Relaxed structures: R-3m Bi3Se4(0001) on R-3 CaSnF6(01-12)

7 cells of Bi3Se4(0001) on 4 of CaSnF6(01-12), with [5-4-10] along [01-1-1]; the film is strained by +4.4% and +2.9% in the plane and −6.1% along its normal. The learned potential PET-MAD placed the film on the substrate, for up to three pairs of terminations. DFT then relaxed up to 6 Å on each side of the interface, with the rest of the substrate held and the rest of the film rigid, and the same atoms of each slab alone.

The interface (21 Bi, 20 Ca, 120 F, 28 Se and 20 Sn atoms), relaxed in r2SCAN+rVV10:
209
Lattice="0 11.7771 0 -10.3526 -5.8886 0 0 0 43.2" pbc="T T F"
F -6.839 -0.038 6.549
F -1.663 -0.038 6.549
F -6.839 5.85 6.549
F -1.663 5.85 6.549
F -9.321 -5.193 7.73
F -8.59 -2.03 7.666
F -9.321 0.696 7.73
F -4.145 0.696 7.73
F -8.59 3.859 7.666
F -3.414 3.859 7.666
F -4.145 6.584 7.73
F -3.414 9.747 7.666
Sn -7.704 -0.332 8.237
Sn -2.528 -0.332 8.237
Sn -7.704 5.557 8.237
Sn -2.528 5.557 8.237
Ca -10.288 -3.312 8.353
Ca -10.288 2.577 8.353
Ca -5.112 2.577 8.353
Ca -5.112 8.466 8.353
F -6.169 -1.435 8.858
F -6.913 1.381 8.893
F -1.737 1.381 8.893
F -6.169 4.454 8.858
F -0.992 4.454 8.858
F -6.913 7.269 8.893
F -1.737 7.269 8.893
F -0.992 10.342 8.858
F -8.467 -0.614 10.047
F -3.291 -0.614 10.047
F -8.467 5.275 10.047
F -3.291 5.275 10.047
F -9.539 -3.588 10.404
F -9.539 2.3 10.404
F -4.363 2.3 10.404
F -4.363 8.189 10.404
F -6.762 -2.868 11.595
F -5.976 0.304 11.587
F -0.799 0.304 11.587
F -6.762 3.021 11.595
F -1.585 3.021 11.595
F -5.976 6.192 11.587
F -0.799 6.192 11.587
F -1.585 8.909 11.595
Ca -7.764 -0.937 12.18
Ca -2.588 -0.937 12.18
Sn -5.176 2.008 12.18
Sn 0 2.008 12.18
Ca -7.764 4.952 12.18
Ca -2.588 4.952 12.18
Sn -5.176 7.896 12.18
Sn 0 7.896 12.18
F -8.758 -4.89 12.769
F -9.552 -2.174 12.775
F -4.375 -2.174 12.775
F -8.758 0.998 12.769
F -3.581 0.998 12.769
F -9.552 3.715 12.775
F -4.375 3.715 12.775
F -3.581 6.887 12.769
F -5.97 1.703 13.965
F -0.794 1.703 13.965
F -5.97 7.591 13.965
F -0.794 7.591 13.965
F -6.971 -1.301 14.257
F -6.971 4.588 14.257
F -1.794 4.588 14.257
F -1.794 10.476 14.257
F -8.566 -3.313 15.447
F -8.566 2.576 15.447
F -3.389 2.576 15.447
F -3.389 8.464 15.447
F -9.36 -0.597 15.453
F -4.183 -0.597 15.453
F -9.36 5.292 15.453
F -4.183 5.292 15.453
Sn -7.764 -1.606 16.042
Ca -5.176 1.338 16.042
Ca 0 1.338 16.042
Sn -7.764 4.283 16.042
Sn -2.588 4.283 16.042
Ca -5.176 7.227 16.042
Ca 0 7.227 16.042
Sn -2.588 10.171 16.042
F -6.169 -2.615 16.632
F -6.963 0.101 16.637
F -1.787 0.101 16.637
F -6.169 3.273 16.632
F -0.993 3.273 16.632
F -6.963 5.99 16.637
F -1.787 5.99 16.637
F -0.993 9.162 16.632
F -8.558 -1.911 17.827
F -3.382 -1.911 17.827
F -8.558 3.978 17.827
F -3.382 3.978 17.827
F -9.559 -4.915 18.12
F -9.559 0.974 18.12
F -4.382 0.974 18.12
F -4.382 6.863 18.12
F -5.978 -1.038 19.309
F -6.771 1.678 19.315
F -1.595 1.678 19.315
F -5.978 4.851 19.309
F -0.801 4.851 19.309
F -6.771 7.567 19.315
F -1.595 7.567 19.315
F -0.801 10.739 19.309
Ca -7.764 -2.275 19.905
Sn -5.176 0.669 19.905
Sn 0 0.669 19.905
Ca -7.764 3.614 19.905
Ca -2.588 3.614 19.905
Sn -5.176 6.558 19.905
Sn 0 6.558 19.905
Ca -2.588 9.502 19.905
F -9.592 -3.467 20.416
F -3.557 -0.317 20.426
F -8.735 5.555 20.423
F -8.771 -0.346 20.495
F -9.535 2.35 20.515
F -4.377 2.374 20.49
F -3.582 5.552 20.498
F -4.372 8.25 20.507
F -5.927 0.356 21.708
F -0.678 0.368 21.731
F -5.905 6.245 21.708
F -0.771 6.23 21.703
F -1.697 9.06 21.928
F -7.029 -2.366 22.046
F -6.988 3.101 21.951
F -1.851 3.194 21.981
F -8.512 -4.527 22.664
F -4.007 -1.747 22.871
F -3.5 1.179 23.206
F -4.226 3.905 23.157
F -9.272 4.032 23.175
F -3.303 7.238 23.316
F -8.642 1.266 23.396
F -9.353 -1.834 23.521
Sn -7.789 -3.036 23.743
Ca -5.021 5.89 23.72
Sn -2.511 9.026 23.718
Ca -5.236 -0.118 23.788
Sn -2.645 2.868 23.752
Sn -7.708 2.975 23.77
Ca -10.069 6.046 23.814
Ca -0.14 5.963 23.801
F -6.873 4.742 24.149
F -6.147 7.736 24.157
F -1.565 10.688 24.216
F -6.164 1.874 24.337
F -1.03 1.894 24.272
F -1.903 4.655 24.287
F -0.969 7.964 24.387
F -6.899 -1.469 24.586
F -8.791 -4.038 25.113
F -3.586 9.16 25.32
F -3.41 2.645 25.523
F -8.377 3.032 25.594
Se -3.998 -0.065 27.089
Se -5.407 4.332 27.098
Se -9.904 5.164 27.103
Se -8.372 0.544 27.194
Se -0.791 3.368 27.198
Se -6.766 -3.441 27.31
Se -2.338 7.302 27.275
Bi -7.923 3.353 28.223
Bi -3.475 2.494 28.26
Bi -1.975 10.013 28.34
Bi -9.332 -4.213 28.511
Bi -6.378 -0.932 28.517
Bi -0.413 5.753 28.608
Bi -4.864 6.667 28.577
Se -5.794 1.734 30.238
Se -1.483 0.781 30.266
Se -10.216 2.574 30.272
Se -7.365 5.68 30.293
Se -8.734 -1.773 30.42
Se -2.897 4.896 30.37
Se -4.268 9.226 30.354
Bi -6.829 -3.424 31.859
Bi -3.872 -0.059 31.859
Bi -8.308 0.782 31.859
Bi -0.914 3.305 31.859
Bi -5.35 4.147 31.859
Bi -9.787 4.988 31.859
Bi -2.393 7.511 31.859
Se -9.287 -4.255 33.393
Se -6.329 -0.89 33.393
Se -3.371 2.475 33.393
Se -7.808 3.316 33.393
Se -0.413 5.84 33.393
Se -4.85 6.681 33.393
Se -1.892 10.046 33.393
Bi -8.783 -1.717 35.284
Bi -1.388 0.807 35.284
Bi -5.825 1.648 35.284
Bi -10.262 2.49 35.284
Bi -2.867 5.013 35.284
Bi -7.304 5.855 35.284
Bi -4.346 9.22 35.284
Se -6.809 -3.397 36.571
Se -3.851 -0.032 36.571
Se -8.287 0.809 36.571
Se -0.893 3.333 36.571
Se -5.33 4.174 36.571
Se -9.766 5.015 36.571
Se -2.372 7.539 36.571

The strained slab of R-3m Bi3Se4(0001) alone (21 Bi and 28 Se atoms), relaxed in r2SCAN+rVV10:
49
Lattice="0 11.7771 0 -10.3526 -5.8886 0 0 0 23.04" pbc="T T F"
Se -6.74 -3.508 6.809
Se -3.782 -0.143 6.809
Se -8.219 0.698 6.809
Se -0.824 3.222 6.809
Se -5.261 4.063 6.809
Se -9.698 4.904 6.809
Se -2.303 7.428 6.809
Bi -9.203 -4.349 8.095
Bi -6.245 -0.984 8.095
Bi -3.287 2.381 8.095
Bi -7.724 3.222 8.095
Bi -0.33 5.746 8.095
Bi -4.766 6.587 8.095
Bi -1.809 9.952 8.095
Se -8.7 -1.81 9.991
Se -1.305 0.714 9.991
Se -5.742 1.555 9.991
Se -10.179 2.396 9.991
Se -2.784 4.92 9.991
Se -7.221 5.761 9.991
Se -4.263 9.126 9.991
Bi -6.722 -3.484 11.518
Bi -3.764 -0.119 11.518
Bi -8.201 0.722 11.518
Bi -0.806 3.246 11.518
Bi -5.243 4.087 11.518
Bi -9.68 4.928 11.518
Bi -2.285 7.452 11.518
Se -9.18 -4.315 13.052
Se -6.222 -0.95 13.052
Se -3.264 2.415 13.052
Se -7.701 3.256 13.052
Se -0.306 5.78 13.052
Se -4.743 6.621 13.052
Se -1.785 9.986 13.052
Bi -8.676 -1.776 14.943
Bi -1.281 0.747 14.943
Bi -5.718 1.588 14.943
Bi -10.155 2.43 14.943
Bi -2.76 4.953 14.943
Bi -7.197 5.795 14.943
Bi -4.239 9.16 14.943
Se -6.701 -3.457 16.23
Se -3.744 -0.092 16.23
Se -8.18 0.749 16.23
Se -0.786 3.273 16.23
Se -5.222 4.114 16.23
Se -9.659 4.955 16.23
Se -2.264 7.479 16.23
